Relaxed crystal structures

Sr3ScRhO6 (R-3c), relaxed in r2SCAN+rVV10:
{"group": "R-3c", "cell": {"a": 9.642, "c": 11.005}, "sites": [["Sr", "18e", 0.3702, 0, 0.25], ["Sc", "6a", 0, 0, 0.25], ["Rh", "6b", 0, 0, 0], ["O", "36f", 0.0209, 0.1739, 0.381]]}

NaSr3TaO6 (R-3c), relaxed in r2SCAN+rVV10:
{"group": "R-3c", "cell": {"a": 9.752, "c": 11.536}, "sites": [["Na", "6a", 0, 0, 0.25], ["Sr", "18e", 0.352, 0, 0.25], ["Ta", "6b", 0, 0, 0], ["O", "36f", 0.0251, 0.1791, 0.4001]]}

Sr3HoRhO6 (R-3c), relaxed in r2SCAN+rVV10:
{"group": "R-3c", "cell": {"a": 9.725, "c": 11.269}, "sites": [["Sr", "18e", 0.3698, 0, 0.25], ["Ho", "6a", 0, 0, 0.25], ["Rh", "6b", 0, 0, 0], ["O", "36f", 0.0224, 0.179, 0.3871]]}

NaSr3SbO6 (R-3c), relaxed in r2SCAN+rVV10:
{"group": "R-3c", "cell": {"a": 9.744, "c": 11.543}, "sites": [["Na", "6a", 0, 0, 0.25], ["Sr", "18e", 0.3517, 0, 0.25], ["Sb", "6b", 0, 0, 0], ["O", "36f", 0.0244, 0.1792, 0.3997]]}

LiSr3SbO6 (R-3c), relaxed in r2SCAN+rVV10:
{"group": "R-3c", "cell": {"a": 9.753, "c": 11.167}, "sites": [["Li", "6a", 0, 0, 0.25], ["Sr", "18e", 0.3526, 0, 0.25], ["Sb", "6b", 0, 0, 0], ["O", "36f", 0.0233, 0.176, 0.3948]]}
